Relaxed structures from a DFT study of a Si dangling bond (backed by two N and one O) near the interface of Si4O5N2 on Si(001)

They can include metastable forms and reference structures, such as a clean host or a free molecule. Learned potentials proposed many of the starting structures, and made any amorphous part.

A reaction's end (FH7N22O54Si154), relaxed in r2SCAN:
238
Lattice="11.5491 0 0 0 11.5491 0 -0.5436 -0.5228 28.8671" pbc="T T T"
O 10.91 7.289 0.161
O 0.391 11.345 0.293
O 3.3 11.317 0.322
Si 10.296 11.419 0.49
Si 2.192 3.547 0.638
Si 9.294 3.839 0.577
O 5.148 6.016 0.592
Si 4.941 11.241 0.628
Si 4.567 7.525 0.654
Si 5.195 3.277 0.823
Si 9.466 7.441 1.002
Si 2.266 7.58 1.012
Si 1.84 11.344 1.116
Si 9.556 1.784 1.812
O 5.549 8.064 1.839
Si 5.467 5.229 2.038
Si 1.784 5.515 2.012
Si 9.545 9.577 1.952
Si 5.482 1.451 2.132
Si 1.831 1.822 2.224
Si 9.369 5.513 2.232
Si 5.527 9.655 2.288
Si 1.812 9.416 2.374
Si 7.578 1.716 3.262
Si 11.35 1.855 3.408
Si 7.382 5.602 3.42
Si 11.398 5.553 3.424
Si 7.612 9.649 3.387
Si 3.64 5.553 3.5
Si 11.331 9.452 3.507
Si 3.691 1.72 3.624
Si 3.681 9.56 3.738
Si 7.492 3.646 4.734
Si 7.492 7.608 4.705
Si 7.579 -0.07 4.817
Si 11.349 7.495 4.807
Si 11.359 11.444 4.779
Si 3.693 3.681 4.911
Si 11.374 3.699 4.857
Si 3.691 7.507 4.87
Si 3.636 11.445 5.047
Si 9.403 7.53 6.135
Si 9.474 -0.108 6.191
Si 1.741 3.68 6.235
Si 5.638 3.67 6.213
Si 9.411 3.698 6.162
Si 1.729 7.532 6.184
Si 5.633 7.554 6.182
Si 5.653 11.425 6.219
Si 1.663 11.433 6.251
Si 5.645 5.625 7.55
Si 9.416 5.628 7.539
Si 1.705 9.473 7.533
Si 5.613 9.481 7.55
Si 9.442 9.477 7.508
Si 1.72 1.78 7.611
Si 5.622 1.765 7.592
Si 9.452 1.791 7.57
Si 1.741 5.627 7.575
Si 3.676 1.754 8.92
Si 7.534 1.76 8.942
Si 3.695 5.634 8.913
Si 7.531 5.631 8.947
Si 11.352 5.632 8.925
Si 3.645 9.497 8.87
Si 7.535 9.491 8.907
Si 11.355 9.486 8.903
Si 11.362 1.781 8.959
Si -0.175 -0.16 10.312
Si 3.658 -0.166 10.283
Si 7.523 -0.158 10.319
Si -0.176 3.698 10.295
Si 3.683 3.68 10.26
Si 7.521 3.684 10.275
Si -0.174 7.588 10.273
Si 3.66 7.598 10.252
Si 7.531 7.584 10.278
Si 9.436 3.649 11.618
Si 1.771 3.663 11.637
Si 5.596 3.69 11.628
Si 9.462 7.609 11.629
Si 5.583 7.665 11.607
Si 1.763 -0.167 11.688
Si 5.564 -0.156 11.661
Si 9.456 -0.151 11.683
Si 1.748 7.564 11.655
Si 9.481 5.618 12.845
Si 5.538 5.701 12.847
Si 5.563 1.764 13.016
Si 1.757 5.592 12.965
Si 1.747 1.76 13.062
Si 9.445 1.765 13.057
Si 1.806 9.467 13.081
Si 5.616 9.529 13.11
Si 9.449 9.498 13.075
Si 7.516 5.78 14.044
Si -0.212 5.444 14.252
Si 3.698 5.681 14.311
Si -0.183 1.714 14.445
Si 7.481 1.732 14.381
Si 3.677 1.818 14.439
Si -0.15 9.423 14.399
Si 3.717 9.466 14.531
Si 7.556 9.632 14.515
Si 7.331 3.865 15.291
Si -0.124 7.369 15.531
Si 7.527 7.556 15.591
Si 3.62 3.816 15.748
Si -0.18 -0.235 15.811
Si 3.742 -0.093 15.822
Si -0.258 3.62 15.841
Si 3.735 7.48 15.878
Si 7.623 -0.006 16.057
Si 9.073 3.869 16.751
Si 5.63 4.449 16.81
Si 9.484 7.096 16.775
Si 1.685 6.891 16.936
Si 1.752 0.178 17.028
H 1.73 1.676 17.033
Si 5.782 6.803 16.953
Si 1.714 4.377 17.07
Si 5.588 -0.031 17.32
N 9.283 5.441 17.412
Si 9.682 -0.033 17.474
O 8.314 2.77 17.786
O 1.368 7.866 18.23
O 5.374 10.12 18.219
N 5.663 1.353 18.441
O 6.053 3.961 18.359
N 9.761 7.647 18.416
O 10.25 1.129 18.523
O 2.012 3.697 18.541
O 6.285 6.981 18.512
O 9.461 10.25 18.469
Si 6.915 2.605 18.617
Si 9.695 6.019 18.946
Si 1.854 -0.038 19.365
Si 9.38 8.949 19.427
O 11.132 5.468 19.451
N 3.569 -0.091 19.617
O 3.415 8.683 19.563
Si 4.433 9.951 19.558
Si 1.805 8.397 19.689
Si 4.55 1.333 19.805
N 1.056 1.501 19.946
Si 7.135 7.062 19.893
Si 10.883 1.335 20.021
Si 1.94 3.054 20.037
N 7.797 8.665 20.026
O 7.43 2.316 20.119
N 8.484 5.921 20.129
N 1.187 10.011 20.065
N 3.494 2.532 20.586
O 1.349 7.133 20.683
O 7.568 -0.306 20.826
Si 0.449 5.726 20.806
O 10.368 9.046 20.766
O 5.411 9.711 20.823
O 10.604 0.017 20.908
O 10.172 2.523 20.885
O 1.343 4.339 20.93
H 6.14 6.831 20.941
Si 7.015 9.742 21.083
Si 7.059 1.183 21.245
Si -0.106 10.214 21.186
N 5.382 1.169 21.352
Si 9.021 5.649 21.734
N 10.755 5.872 22.027
H 2.936 0.507 22.097
Si 3.888 1.616 22.092
Si 9.266 2.67 22.244
O 8.647 4.154 22.243
O 8.025 1.647 22.465
O 8.096 6.687 22.564
O 7.315 9.266 22.616
O 0.518 10.403 22.683
H 0.351 2.591 23.111
F 1.298 2.642 23.114
Si 7.227 7.81 23.325
O 5.639 7.421 23.37
O 10.259 2.406 23.519
O 4.015 2.028 23.663
Si 10.967 6.166 23.718
H 1.248 4.707 23.756
O 10.793 7.751 24.066
Si 1.004 10.896 24.178
H 7.063 4.388 24.322
N 0.864 5.466 24.309
O 3.224 8.084 24.337
O 2.506 -0.057 24.373
O 9.652 5.534 24.457
O 0.033 0.528 24.7
Si 4.703 7.503 24.689
Si 3.585 1.04 24.917
N 7.833 7.742 24.927
Si 10.465 1.648 24.965
N 0.877 9.479 25.125
N 7.111 4.943 25.166
Si 8.386 6.078 25.318
Si 10.901 8.756 25.341
O 4.899 0.247 25.438
O 4.6 6.016 25.369
O 9.783 9.917 25.43
Si 2.195 8.499 25.544
O 9.154 0.921 25.561
N 5.372 8.605 25.828
O 10.933 2.797 25.982
Si 1.35 5.549 25.964
Si 7.052 8.819 26.042
N 7.26 10.541 26.029
O 3.03 1.951 26.135
Si 5.733 5.136 26.164
O 1.808 7.077 26.222
Si 8.882 11.013 26.233
O 2.479 4.473 26.398
Si 5.922 -0.092 26.663
O 10.873 7.913 26.716
O 2.956 9.38 26.654
N 5.099 3.665 26.792
N 8.868 6.145 26.944
Si 3.403 3.285 27.01
N 0.004 5.254 27.008
Si 4.447 9.093 27.177
O 6.485 1.287 27.306
Si -0.403 3.621 27.354
O 6.291 6.025 27.415
Si 10.456 6.508 27.424
O 7.453 8.372 27.558
O 9.229 11.04 27.821
Si 6.08 2.746 27.926
Si 7.624 6.784 27.949
N 5.098 10.524 27.891
O 0.73 2.819 28.171
O 4.364 7.877 28.22
O 9.908 3.61 28.36
O 7.443 3.435 28.462
H 1.206 7.306 28.524
N 3.191 2.982 28.726

A reaction's end (FH7N22O54Si154), relaxed in r2SCAN:
238
Lattice="11.5491 0 0 0 11.5491 0 -0.5436 -0.5228 28.8671" pbc="T T T"
O 10.904 7.288 0.164
O 3.3 11.327 0.326
O 0.392 11.353 0.3
Si 10.297 11.419 0.499
Si 9.296 3.845 0.57
O 5.147 6.025 0.594
Si 4.942 11.252 0.631
Si 2.19 3.561 0.658
Si 4.569 7.535 0.654
Si 5.189 3.285 0.834
Si 9.46 7.449 1.004
Si 2.268 7.589 1.013
Si 1.841 11.353 1.121
Si 9.556 1.79 1.81
O 5.547 8.071 1.845
Si 5.468 5.238 2.04
Si 1.788 5.528 2.023
Si 9.548 9.581 1.959
Si 5.482 1.456 2.139
Si 1.833 1.828 2.233
Si 9.378 5.517 2.229
Si 5.529 9.663 2.291
Si 1.814 9.424 2.377
Si 7.58 1.72 3.264
Si 11.348 1.86 3.411
Si 7.388 5.604 3.417
Si 11.401 5.561 3.429
Si 7.613 9.652 3.389
Si 3.645 5.562 3.506
Si 11.334 9.456 3.512
Si 3.692 1.724 3.631
Si 3.683 9.567 3.74
Si 7.493 3.649 4.734
Si 7.495 7.609 4.703
Si 7.579 -0.067 4.818
Si 11.352 7.5 4.812
Si 11.359 11.448 4.781
Si 3.695 3.687 4.915
Si 11.375 3.704 4.858
Si 3.694 7.514 4.874
Si 3.637 11.448 5.052
Si 9.403 7.533 6.135
Si 9.474 -0.106 6.191
Si 1.742 3.683 6.235
Si 5.64 3.672 6.214
Si 9.411 3.7 6.162
Si 1.732 7.535 6.186
Si 5.637 7.556 6.182
Si 5.654 11.426 6.22
Si 1.663 -0.113 6.253
Si 5.646 5.627 7.55
Si 9.416 5.63 7.538
Si 1.706 9.476 7.534
Si 5.615 9.482 7.55
Si 9.442 9.479 7.508
Si 1.721 1.782 7.612
Si 5.623 1.767 7.592
Si 9.452 1.793 7.569
Si 1.742 5.629 7.576
Si 3.678 1.754 8.919
Si 7.534 1.761 8.942
Si 3.696 5.634 8.912
Si 7.531 5.631 8.947
Si 11.352 5.633 8.922
Si 3.646 9.497 8.869
Si 7.536 9.491 8.908
Si 11.354 9.486 8.902
Si 11.362 1.781 8.957
Si -0.176 -0.16 10.309
Si 3.659 -0.167 10.281
Si 7.523 -0.159 10.317
Si -0.176 3.699 10.291
Si 3.684 3.68 10.258
Si 7.52 3.684 10.273
Si -0.175 7.587 10.27
Si 3.66 7.597 10.251
Si 7.531 7.583 10.277
Si 9.436 3.648 11.614
Si 1.77 3.662 11.631
Si 5.597 3.688 11.627
Si 9.462 7.607 11.626
Si 5.583 7.662 11.607
Si 1.763 -0.169 11.683
Si 5.565 -0.159 11.66
Si 9.455 -0.153 11.68
Si 1.747 7.561 11.651
Si 9.481 5.615 12.841
Si 5.538 5.699 12.847
Si 5.563 1.761 13.014
Si 1.756 5.589 12.96
Si 1.745 1.759 13.053
Si 9.444 1.764 13.05
Si 1.804 9.464 13.076
Si 5.616 9.525 13.108
Si 9.449 9.495 13.071
Si 7.517 5.777 14.043
Si -0.213 5.437 14.247
Si 3.694 5.678 14.307
Si -0.184 1.712 14.436
Si 7.483 1.728 14.376
Si 3.671 1.816 14.43
Si -0.153 9.421 14.394
Si 3.713 9.461 14.524
Si 7.558 9.625 14.512
Si 7.331 3.859 15.286
Si -0.123 7.364 15.522
Si 7.533 7.551 15.592
Si 3.612 3.81 15.743
Si -0.187 -0.235 15.802
Si 3.73 -0.096 15.809
Si -0.261 3.612 15.836
Si 3.734 7.477 15.874
Si 7.626 -0.012 16.049
Si 9.07 3.857 16.749
Si 5.623 4.445 16.797
Si 9.493 7.082 16.774
Si 5.781 6.798 16.945
Si 1.682 6.881 16.927
Si 1.741 0.17 17.021
H 1.727 1.669 17.04
Si 1.707 4.373 17.066
Si 5.583 -0.041 17.292
N 9.291 5.426 17.41
Si 9.682 -0.044 17.474
O 8.307 2.762 17.787
O 1.355 7.841 18.229
O 5.376 10.095 18.168
O 6.038 3.95 18.346
N 5.659 1.337 18.426
N 9.788 7.626 18.413
O 10.234 1.111 18.535
O 6.283 6.968 18.505
O 9.486 10.225 18.454
Si 6.902 2.599 18.608
O 2 3.714 18.552
Si 9.708 6 18.946
Si 1.846 -0.063 19.357
Si 9.402 8.929 19.419
O 11.136 5.43 19.461
O 3.416 8.656 19.532
Si 4.434 9.924 19.506
N 3.572 -0.116 19.554
Si 1.807 8.368 19.683
Si 4.541 1.3 19.778
N 1.044 1.489 19.93
Si 7.143 7.056 19.88
Si 10.87 1.317 20.034
Si 1.92 3.034 20.026
N 7.812 8.656 20
O 7.388 2.32 20.118
N 8.489 5.917 20.121
N 1.196 9.984 20.064
N 3.484 2.512 20.573
O 1.36 7.094 20.677
O 7.558 -0.309 20.798
Si 0.446 5.695 20.82
O 10.381 9.021 20.763
O 5.422 9.686 20.762
O 10.619 -0.01 20.916
O 10.142 2.493 20.893
H 6.15 6.832 20.931
O 1.327 4.287 20.976
Si 7.021 9.732 21.05
Si 7.046 1.173 21.235
Si -0.092 10.187 21.194
N 5.361 1.131 21.346
Si 9.01 5.64 21.73
N 10.747 5.864 22.032
F 2.8 0.465 22.054
Si 3.898 1.632 22.061
O 8.616 4.15 22.219
Si 9.248 2.668 22.26
O 7.993 1.643 22.457
O 8.089 6.682 22.561
O 7.318 9.256 22.584
O 0.53 10.347 22.691
H 4.611 10.218 22.973
Si 7.22 7.811 23.315
O 5.63 7.429 23.369
O 3.918 2.016 23.633
O 10.166 2.457 23.563
H 4.961 10.413 23.596
Si 10.953 6.162 23.722
H 1.242 4.721 23.752
O 10.787 7.746 24.071
Si 1 10.886 24.178
H 7.067 4.384 24.334
N 0.855 5.466 24.317
O 3.211 8.084 24.35
O 2.494 -0.08 24.475
O 9.639 5.534 24.461
O 0.035 0.554 24.61
Si 4.696 7.515 24.691
Si 3.562 1.044 24.943
Si 10.48 1.674 24.938
N 7.825 7.753 24.919
N 0.863 9.483 25.144
N 7.102 4.953 25.169
Si 8.376 6.088 25.318
Si 10.89 8.755 25.346
O 4.594 6.028 25.374
O 9.774 9.919 25.43
O 4.915 0.322 25.463
O 9.2 0.932 25.602
Si 2.184 8.507 25.558
N 5.369 8.624 25.824
O 11.007 2.785 25.975
Si 1.339 5.557 25.975
Si 7.051 8.838 26.035
N 7.262 10.562 26.027
O 3.01 1.988 26.132
Si 5.727 5.148 26.168
O 1.792 7.085 26.233
Si 8.893 11.024 26.241
O 2.477 4.495 26.415
Si 5.935 -0.067 26.68
O 10.86 7.915 26.723
O 2.953 9.381 26.668
N 5.095 3.676 26.801
N 8.857 6.155 26.945
Si 3.398 3.306 27.026
N -0.008 5.256 27.011
Si 4.449 9.106 27.179
O 6.506 1.303 27.336
Si -0.401 3.614 27.348
O 6.283 6.042 27.416
Si 10.445 6.51 27.427
O 7.45 8.387 27.552
O 9.222 11.017 27.833
Si 6.076 2.763 27.941
Si 7.616 6.8 27.949
N 5.098 10.541 27.892
O 0.719 2.836 28.203
O 4.377 7.892 28.226
O 9.878 3.583 28.313
O 7.421 3.47 28.494
H 1.199 7.311 28.528
N 3.186 2.993 28.738

A reaction's end (FH7N22O54Si154), relaxed in r2SCAN:
238
Lattice="11.5491 0 0 0 11.5491 0 -0.5436 -0.5228 28.8671" pbc="T T T"
O 10.902 7.296 0.164
O 0.39 11.349 0.303
O 3.298 11.32 0.33
Si 10.294 11.418 0.499
Si 9.292 3.846 0.571
O 5.144 6.023 0.593
Si 4.941 11.247 0.633
Si 2.191 3.559 0.654
Si 4.564 7.533 0.654
Si 5.188 3.284 0.828
Si 9.458 7.449 1.004
Si 2.265 7.585 1.02
Si 1.84 11.349 1.123
Si 9.555 1.79 1.811
O 5.549 8.07 1.838
Si 5.465 5.235 2.038
Si 1.787 5.523 2.025
Si 9.545 9.58 1.961
Si 5.48 1.456 2.135
Si 1.832 1.827 2.232
Si 9.374 5.518 2.23
Si 5.528 9.659 2.291
Si 1.811 9.421 2.381
Si 7.578 1.719 3.263
Si 11.347 1.858 3.41
Si 7.385 5.603 3.417
Si 11.398 5.558 3.429
Si 7.611 9.65 3.392
Si 3.644 5.559 3.507
Si 11.331 9.454 3.514
Si 3.692 1.722 3.63
Si 3.682 9.563 3.742
Si 7.492 3.647 4.734
Si 7.494 7.607 4.705
Si 7.578 -0.067 4.819
Si 11.35 7.498 4.813
Si 11.358 11.447 4.782
Si 3.695 3.684 4.915
Si 11.373 3.701 4.859
Si 3.693 7.51 4.876
Si 3.637 11.446 5.052
Si 9.403 7.53 6.137
Si 9.473 -0.107 6.192
Si 1.742 3.681 6.236
Si 5.64 3.67 6.215
Si 9.41 3.699 6.163
Si 1.73 7.532 6.187
Si 5.637 7.554 6.185
Si 5.654 11.425 6.221
Si 1.662 11.434 6.253
Si 9.416 5.627 7.541
Si 1.706 9.474 7.534
Si 9.442 9.477 7.509
Si 1.721 1.779 7.612
Si 5.624 1.765 7.593
Si 9.452 1.791 7.571
Si 1.742 5.626 7.577
Si 5.646 5.625 7.551
Si 5.615 9.48 7.551
Si 3.678 1.752 8.92
Si 7.535 1.758 8.944
Si 3.696 5.632 8.914
Si 7.531 5.629 8.949
Si 11.352 5.63 8.925
Si 3.646 9.495 8.869
Si 7.536 9.489 8.909
Si 11.355 9.484 8.903
Si 11.362 1.779 8.958
Si -0.175 -0.162 10.311
Si 3.66 -0.169 10.282
Si 7.524 -0.161 10.32
Si -0.175 3.695 10.294
Si 3.686 3.677 10.259
Si 7.522 3.681 10.276
Si -0.174 7.586 10.271
Si 3.66 7.596 10.252
Si 7.532 7.582 10.28
Si 9.438 3.645 11.617
Si 1.773 3.658 11.633
Si 5.598 3.685 11.629
Si 9.464 7.606 11.628
Si 5.583 7.66 11.608
Si 1.764 -0.171 11.685
Si 5.565 -0.161 11.662
Si 9.457 -0.155 11.682
Si 1.748 7.559 11.653
Si 9.483 5.614 12.842
Si 5.539 5.695 12.847
Si 5.565 1.758 13.017
Si 1.758 5.587 12.96
Si 1.75 1.756 13.057
Si 9.446 1.761 13.054
Si 1.805 9.462 13.078
Si 5.618 9.523 13.11
Si 9.451 9.494 13.074
Si 7.518 5.776 14.042
Si -0.209 5.438 14.247
Si 3.695 5.671 14.308
Si -0.179 1.711 14.438
Si 7.483 1.725 14.38
Si 3.676 1.811 14.438
Si -0.149 9.42 14.399
Si 3.715 9.458 14.526
Si 7.559 9.624 14.515
Si 7.331 3.859 15.284
Si -0.117 7.363 15.526
Si 7.535 7.548 15.592
Si 3.612 3.807 15.749
Si -0.177 -0.234 15.806
Si 3.739 -0.104 15.818
Si -0.26 3.613 15.835
Si 3.736 7.472 15.871
Si 7.63 -0.014 16.055
Si 9.07 3.855 16.747
Si 5.625 4.443 16.798
Si 9.496 7.077 16.771
Si 5.783 6.796 16.944
Si 1.689 6.878 16.93
Si 1.751 0.172 17.03
H 1.737 1.67 17.047
Si 1.704 4.37 17.07
Si 5.589 -0.039 17.307
N 9.292 5.424 17.412
Si 9.691 -0.037 17.474
O 8.306 2.756 17.779
O 1.383 7.846 18.232
O 5.381 10.107 18.213
O 6.044 3.954 18.346
N 5.652 1.343 18.427
N 9.795 7.625 18.409
O 10.245 1.119 18.535
O 6.279 6.968 18.506
O 9.496 10.229 18.451
Si 6.903 2.599 18.606
O 1.98 3.708 18.555
Si 9.71 6 18.947
Si 1.844 -0.059 19.367
Si 9.407 8.93 19.408
O 11.137 5.431 19.464
Si 4.427 9.937 19.534
N 3.564 -0.111 19.616
O 3.423 8.662 19.578
Si 1.808 8.368 19.695
Si 4.541 1.322 19.792
Si 7.143 7.056 19.877
Si 10.869 1.319 20.04
N 1.047 1.481 19.957
Si 1.927 3.034 20.035
N 7.809 8.662 19.981
O 7.402 2.32 20.111
N 8.49 5.924 20.121
N 1.19 9.984 20.063
N 3.489 2.519 20.571
O 1.358 7.095 20.683
O 7.566 -0.301 20.786
Si 0.445 5.693 20.825
O 10.374 9.02 20.762
O 5.425 9.699 20.813
O 10.602 -0.013 20.908
O 10.148 2.497 20.898
H 6.152 6.846 20.933
O 1.327 4.288 20.981
Si 7.058 9.738 21.049
Si 7.047 1.182 21.234
Si -0.101 10.19 21.189
N 5.367 1.143 21.338
Si 9.011 5.644 21.733
N 10.746 5.868 22.034
H 2.868 0.537 22.085
Si 3.88 1.593 22.082
O 8.614 4.153 22.215
Si 9.249 2.672 22.263
H 4.801 10.025 22.31
O 7.999 1.642 22.454
O 8.089 6.689 22.558
O 7.34 9.259 22.578
O 0.537 10.372 22.676
F 4.604 10.326 23.181
Si 7.224 7.816 23.319
O 5.632 7.448 23.361
O 3.96 2.041 23.646
O 10.161 2.466 23.569
Si 10.954 6.169 23.725
H 1.25 4.736 23.754
O 10.786 7.756 24.069
Si 0.989 10.902 24.174
H 7.07 4.38 24.337
N 0.856 5.476 24.321
O 3.201 8.066 24.347
O 2.468 -0.02 24.404
O 9.639 5.54 24.46
O 0.004 0.547 24.619
Si 4.695 7.523 24.686
Si 3.569 1.056 24.927
Si 10.462 1.679 24.946
N 7.824 7.755 24.922
N 0.863 9.493 25.133
N 7.105 4.953 25.169
Si 8.375 6.09 25.32
Si 10.889 8.765 25.344
O 4.601 6.029 25.359
O 9.771 9.926 25.429
O 4.889 0.31 25.482
Si 2.183 8.511 25.549
O 9.179 0.94 25.607
N 5.366 8.616 25.831
O 10.992 2.79 25.981
Si 1.34 5.567 25.979
Si 7.044 8.838 26.038
N 7.256 10.561 26.031
O 3.001 1.993 26.122
Si 5.726 5.148 26.163
O 1.785 7.097 26.239
Si 8.883 11.027 26.242
O 2.479 4.505 26.42
Si 5.923 -0.07 26.678
O 10.858 7.923 26.72
O 2.952 9.396 26.651
N 5.094 3.676 26.797
N 8.857 6.157 26.946
Si 3.396 3.305 27.018
N -0.009 5.262 27.012
Si 4.442 9.107 27.176
O 6.5 1.299 27.336
Si -0.404 3.622 27.351
O 6.28 6.042 27.414
Si 10.445 6.517 27.426
O 7.448 8.386 27.554
O 9.222 11.018 27.834
Si 6.075 2.761 27.936
Si 7.613 6.799 27.948
N 5.098 10.534 27.898
O 0.716 2.839 28.201
O 4.351 7.892 28.224
O 9.88 3.596 28.324
O 7.421 3.466 28.489
H 1.199 7.308 28.534
N 3.185 2.99 28.733

A reaction's end (FH7N22O54Si154), relaxed in r2SCAN:
238
Lattice="11.5491 0 0 0 11.5491 0 -0.5436 -0.5228 28.8671" pbc="T T T"
O 10.908 7.284 0.162
O 3.303 11.329 0.323
O 0.395 11.353 0.298
Si 10.3 11.419 0.497
Si 9.296 3.842 0.565
O 5.151 6.026 0.591
Si 4.945 11.255 0.623
Si 2.192 3.559 0.654
Si 4.573 7.536 0.652
Si 5.192 3.284 0.826
Si 9.464 7.447 1.002
Si 2.271 7.589 1.008
Si 1.845 11.353 1.118
Si 9.558 1.789 1.809
O 5.547 8.071 1.845
Si 5.47 5.236 2.036
Si 1.79 5.528 2.018
Si 9.551 9.579 1.956
Si 5.483 1.458 2.134
Si 1.835 1.828 2.231
Si 9.377 5.515 2.225
Si 5.532 9.665 2.285
Si 1.816 9.423 2.373
Si 7.581 1.721 3.261
Si 11.35 1.86 3.409
Si 7.388 5.603 3.415
Si 11.401 5.56 3.425
Si 7.615 9.652 3.386
Si 3.646 5.561 3.502
Si 11.336 9.455 3.509
Si 3.694 1.725 3.629
Si 3.685 9.568 3.736
Si 7.493 3.649 4.733
Si 7.495 7.609 4.701
Si 7.579 -0.067 4.816
Si 11.352 7.5 4.809
Si 11.359 11.448 4.78
Si 3.695 3.687 4.912
Si 11.374 3.704 4.856
Si 3.694 7.514 4.87
Si 3.637 11.449 5.05
Si 9.403 7.533 6.133
Si 9.474 -0.106 6.19
Si 1.742 3.684 6.234
Si 5.64 3.673 6.213
Si 9.411 3.701 6.16
Si 1.732 7.535 6.183
Si 5.637 7.557 6.18
Si 5.654 11.427 6.219
Si 1.662 -0.113 6.252
Si 5.644 5.628 7.549
Si 9.415 5.63 7.537
Si 1.704 9.476 7.533
Si 5.613 9.482 7.549
Si 9.44 9.479 7.507
Si 1.719 1.782 7.61
Si 5.622 1.767 7.591
Si 9.451 1.794 7.568
Si 1.741 5.63 7.574
Si 3.675 1.755 8.919
Si 7.532 1.762 8.941
Si 3.694 5.635 8.912
Si 7.529 5.632 8.946
Si 11.35 5.634 8.922
Si 3.645 9.497 8.868
Si 7.534 9.491 8.907
Si 11.353 9.486 8.901
Si 11.36 1.782 8.957
Si -0.179 -0.159 10.309
Si 3.656 -0.166 10.281
Si 7.52 -0.157 10.317
Si -0.179 3.699 10.292
Si 3.681 3.68 10.258
Si 7.517 3.685 10.273
Si -0.178 7.588 10.27
Si 3.657 7.598 10.251
Si 7.528 7.584 10.277
Si 9.433 3.649 11.614
Si 1.767 3.662 11.633
Si 5.594 3.689 11.627
Si 9.459 7.608 11.626
Si 5.58 7.663 11.607
Si 1.76 -0.168 11.684
Si 5.561 -0.157 11.66
Si 9.452 -0.152 11.68
Si 1.744 7.562 11.652
Si 9.476 5.617 12.842
Si 5.535 5.699 12.847
Si 5.559 1.762 13.015
Si 1.751 5.591 12.961
Si 1.742 1.759 13.056
Si 9.439 1.765 13.052
Si 1.8 9.465 13.077
Si 5.612 9.526 13.108
Si 9.444 9.497 13.071
Si 7.513 5.777 14.045
Si -0.218 5.44 14.249
Si 3.69 5.679 14.307
Si -0.189 1.713 14.438
Si 7.477 1.729 14.379
Si 3.669 1.815 14.435
Si -0.157 9.422 14.395
Si 3.709 9.463 14.525
Si 7.552 9.627 14.512
Si 7.324 3.86 15.29
Si -0.13 7.367 15.526
Si 7.526 7.552 15.592
Si 3.606 3.812 15.743
Si -0.192 -0.234 15.804
Si 3.728 -0.098 15.817
Si -0.268 3.615 15.838
Si 3.729 7.478 15.874
Si 7.618 -0.011 16.053
Si 9.062 3.86 16.754
Si 5.615 4.449 16.8
Si 9.483 7.087 16.776
Si 5.775 6.802 16.948
Si 1.678 6.885 16.928
Si 1.736 0.171 17.023
H 1.723 1.671 17.039
Si 1.701 4.377 17.064
Si 5.579 -0.043 17.306
N 9.282 5.431 17.413
Si 9.675 -0.041 17.474
O 8.299 2.768 17.796
O 1.356 7.846 18.23
O 5.377 10.099 18.195
O 6.027 3.955 18.349
N 5.654 1.34 18.434
N 9.771 7.633 18.417
O 10.228 1.115 18.534
O 1.993 3.718 18.55
O 6.278 6.976 18.507
O 9.471 10.232 18.458
Si 6.893 2.605 18.614
Si 9.696 6.006 18.948
Si 1.838 -0.059 19.358
Si 9.387 8.937 19.424
O 11.127 5.438 19.46
O 3.413 8.66 19.545
Si 4.428 9.931 19.529
N 3.563 -0.111 19.56
Si 1.803 8.373 19.687
Si 4.534 1.303 19.783
N 1.037 1.493 19.93
Si 7.133 7.065 19.885
Si 10.863 1.32 20.033
Si 1.913 3.038 20.024
N 7.798 8.666 20.012
O 7.373 2.334 20.129
N 8.477 5.923 20.124
N 1.188 9.988 20.063
N 3.477 2.517 20.571
O 1.354 7.098 20.678
O 7.55 -0.299 20.806
Si 0.439 5.7 20.818
O 10.37 9.026 20.765
O 5.405 9.705 20.798
O 10.613 -0.006 20.917
O 10.133 2.496 20.889
H 6.138 6.847 20.935
O 1.319 4.291 20.973
Si 7.008 9.743 21.065
Si 7.037 1.182 21.244
Si -0.1 10.19 21.193
N 5.351 1.134 21.356
Si 9.006 5.646 21.731
N 10.742 5.869 22.029
F 2.794 0.475 22.055
Si 3.889 1.645 22.063
H 5.752 4.251 22.065
O 8.619 4.155 22.223
Si 9.247 2.671 22.261
O 7.987 1.652 22.463
H 5.324 4.679 22.497
O 8.088 6.694 22.559
O 7.305 9.271 22.601
O 0.524 10.346 22.69
Si 7.22 7.818 23.318
O 5.631 7.433 23.369
O 3.904 2.023 23.637
O 10.174 2.451 23.556
H 1.221 4.7 23.75
Si 10.952 6.161 23.719
O 10.79 7.745 24.071
Si 1.006 10.881 24.174
H 7.059 4.394 24.327
N 0.854 5.461 24.308
O 3.218 8.097 24.344
O 2.509 -0.102 24.462
O 9.638 5.533 24.457
O 0.054 0.557 24.613
Si 4.699 7.52 24.691
Si 3.571 1.029 24.934
Si 10.488 1.671 24.934
N 7.828 7.752 24.92
N 0.867 9.479 25.141
N 7.102 4.954 25.167
Si 8.377 6.087 25.317
Si 10.895 8.752 25.346
O 4.929 0.292 25.42
O 4.594 6.031 25.371
O 9.781 9.916 25.43
O 9.209 0.927 25.595
Si 2.188 8.503 25.554
N 5.373 8.627 25.823
O 11.008 2.786 25.971
Si 1.341 5.548 25.965
Si 7.056 8.837 26.036
N 7.271 10.559 26.024
O 3.032 1.96 26.14
Si 5.727 5.15 26.166
O 1.801 7.074 26.218
Si 8.899 11.022 26.239
O 2.472 4.473 26.394
Si 5.935 -0.071 26.657
O 10.869 7.911 26.722
O 2.951 9.372 26.671
N 5.094 3.678 26.795
N 8.861 6.154 26.943
Si 3.401 3.295 27.018
N -0.003 5.253 27.008
Si 4.451 9.107 27.177
O 6.496 1.305 27.309
Si -0.399 3.612 27.345
O 6.286 6.041 27.414
Si 10.45 6.506 27.425
O 7.452 8.386 27.552
O 9.226 11.02 27.832
Si 6.076 2.76 27.93
Si 7.62 6.799 27.947
N 5.096 10.548 27.88
O 0.719 2.83 28.2
O 4.387 7.895 28.227
O 9.881 3.585 28.311
O 7.424 3.46 28.484
H 1.203 7.311 28.523
N 3.187 2.993 28.732
